Relaxed crystal structures

InPO4 (Pnma), relaxed in r2SCAN:
{"group": "Pnma", "cell": {"a": 8.926, "b": 6.923, "c": 4.829}, "sites": [["In", "4a", 0, 0, 0], ["P", "4c", 0.1774, 0.25, 0.4822], ["O", "4c", 0.1219, 0.25, 0.7877], ["O", "4c", 0.3527, 0.25, 0.4611], ["O", "8d", 0.1256, 0.0639, 0.3459]]}

RhPO4 (Cmcm), relaxed in r2SCAN:
{"group": "Cmcm", "cell": {"a": 5.186, "b": 7.867, "c": 6.259}, "sites": [["Rh", "4a", 0, 0, 0], ["P", "4c", 0, 0.35, 0.25], ["O", "8f", 0, 0.2538, 0.0426], ["O", "8g", 0.245, 0.4722, 0.25]]}

IrPO4 (Cmcm), relaxed in r2SCAN:
{"group": "Cmcm", "cell": {"a": 5.152, "b": 7.938, "c": 6.405}, "sites": [["Ir", "4a", 0, 0, 0], ["P", "4c", 0, 0.3485, 0.25], ["O", "8f", 0, 0.2536, 0.0473], ["O", "8g", 0.2475, 0.4695, 0.25]]}

RhPO4 (Imma), relaxed in r2SCAN:
{"group": "Imma", "cell": {"a": 10.419, "b": 13.165, "c": 6.413}, "sites": [["Rh", "4a", 0, 0, 0], ["Rh", "8g", 0.25, 0.1314, 0.25], ["P", "4e", 0, 0.25, 0.0808], ["P", "8g", 0.25, 0.5758, 0.25], ["O", "8h", 0, 0.1535, 0.9522], ["O", "8i", 0.1223, 0.25, 0.2267], ["O", "16j", 0.1373, 0.0069, 0.2223], ["O", "16j", 0.2243, 0.1386, 0.5604]]}

TaO(PO4) (Pnma), relaxed in r2SCAN:
{"group": "Pnma", "cell": {"a": 7.441, "b": 6.449, "c": 7.416}, "sites": [["Ta", "4c", 0.112, 0.25, 0.2592], ["P", "4c", 0.8755, 0.25, 0.8744], ["O", "4c", 0.7039, 0.25, -0.0089], ["O", "4c", 0.042, 0.25, 0.996], ["O", "8d", 0.8764, 0.4418, 0.7543], ["O", "4c", 0.3706, 0.25, 0.1784]]}

RhPO4 (Pnma), relaxed in r2SCAN:
{"group": "Pnma", "cell": {"a": 8.723, "b": 6.329, "c": 4.689}, "sites": [["Rh", "4a", 0, 0, 0], ["P", "4c", 0.1764, 0.25, 0.483], ["O", "4c", 0.1189, 0.25, 0.8054], ["O", "4c", 0.3571, 0.25, 0.4456], ["O", "8d", 0.1264, 0.044, 0.3515]]}

RhPO4 (Pnma), relaxed in r2SCAN:
{"group": "Pnma", "cell": {"a": 9.659, "b": 5.551, "c": 4.752}, "sites": [["Rh", "4c", 0.2645, 0.25, 0.9295], ["P", "4c", 0.0781, 0.25, 0.3585], ["O", "4c", 0.1009, 0.25, 0.672], ["O", "4c", 0.4251, 0.25, 0.2044], ["O", "8d", 0.1535, 0.0335, 0.1991]]}

RhPO4 (C2/m), relaxed in r2SCAN:
{"group": "C2/m", "cell": {"a": 9.339, "b": 8.748, "c": 6.456, "beta": 100.4}, "sites": [["Rh", "4g", 0.5, 0.1822, 0], ["Rh", "4i", 0.2916, 0, 0.631], ["P", "4h", 0.5, 0.2645, 0.5], ["P", "4i", 0.2135, 0, 0.1019], ["O", "8j", 0.5456, 0.1582, 0.3231], ["O", "4i", 0.3522, 0, 0.9662], ["O", "8j", 0.6428, 0.3519, 1.0297], ["O", "4i", 0.2903, 0, 0.3273], ["O", "8j", 0.6316, 0.3462, 0.6129]]}
